Computed properties of YGaB2O6 (R-3)

This crystal was modelled from YTlB2O6 (R-3; itself a constructed crystal) by replacing Tl by Ga.

VASP relaxed the cell in HSE06, with PBE PAW potentials (B, O, Ga_d, Y_sv), a 520 eV cutoff, Gaussian smearing of 0.02 eV, 25% exact exchange screened at 0.2 1/Å, and energies, forces and stresses corrected to twice the k-points along each axis by r2SCAN's change. A copy was also relaxed with r2SCAN (VASP) and the machine-learned potential MACE-MPA-0+D3(BJ).

Computing times, on virtual CPUs of a shared Intel Xeon server
Method | k-points | One run
HSE06 (VASP) | 3×3×3 | 4.8 min on 6 CPUs
r2SCAN (VASP) | 7×7×7 | 4.8 min on 1 CPU
mBJ (VASP) | 7×7×7 | 4.7 min on 1 CPU
mBEEF (VASP) | 7×7×7 | 2.8 min on 2 CPUs
HSE06+BSE (VASP) | 6×6×6 | 12 min on 16 CPUs
MACE-MPA-0+D3(BJ) | n/a | under 1 s on 1 CPU
One run is the wall time to compute the 10-atom cell from scratch, at fixed geometry with those k-points, plus any analysis of its bands, orbitals and charges, which differs between methods. Semilocal runs correct the energies, forces and stresses of HSE06 (VASP) for a coarse k-mesh, and a single run's time leaves them out. The time of a method with +BSE in its name includes its semilocal bands and screening, but not the run whose gap it borrows.

The HSE06 k-mesh is coarse, which can put its gap about 0.05 eV off.

The crystal is trigonal (R-3). Its primitive cell in extended XYZ format, in Å:
10
Lattice="4.7538 0 0 -2.3769 -4.1169 0 0 2.7446 -5.1765" pbc="T T T"
B 0 0 -4.049
B 2.377 -1.372 -1.127
O 1.369 -0.124 -3.997
O 1.008 -1.248 -1.179
O -0.792 -1.123 -3.997
O 3.168 -0.249 -1.179
O 4.177 1.247 -3.997
O -1.8 -2.619 -1.179
Y 2.377 1.372 -2.588
Ga 0 0 0

Y has 6 O at 2.29 Å; Ga has 6 O at 1.99 Å; B has 3 O at 1.38 Å.

Property | HSE06 | r2SCAN | MACE-MPA-0+D3(BJ)
Band gap (eV) | 6.97 | 5.80 | n/a
Formation energy (eV/atom) | −2.780 | −2.887 | −2.829
Volume per atom (Å³) | 10.13 | 10.15 | 10.28
Bulk modulus (GPa) | n/a | n/a | 160
Harmonic-mean electron mass (m_e) | n/a | 0.659 | n/a
Harmonic-mean hole mass (m_e) | n/a | 2.19 | n/a

In HSE06 the gap is indirect; the conduction edge is mainly Ga s and O s. Excitons were added by the Bethe-Salpeter equation (HSE06+BSE, in VASP), on r2SCAN bands moved rigidly to the gap of HSE06. In tests, such excitons' binding energies lay 10 to 90% above those of published calculations. The ions are held still. In a polar crystal their screening weakens the real binding, at times severalfold if it is well under 1 eV. The equation's k-mesh and limited bands can put its refractive index 5% off, or 10% near the absorption edge. HSE06's gap is often 1 to 3 eV too narrow in a wide-gap crystal, and about 1 eV in a thin film, which puts the excitons too low by as much, and an index up to 15% too high. In HSE06+BSE, the lowest direct exciton's binding energy is 1.18 eV, the lowest bright exciton's energy is 6.28 eV and the mean refractive index at 589 nm is 1.84. The binding energy counts from the smallest direct gap, and that exciton is dark or weak.

At 0 K, MACE-MPA-0+D3(BJ) finds no imaginary vibration in a supercell of 80 atoms.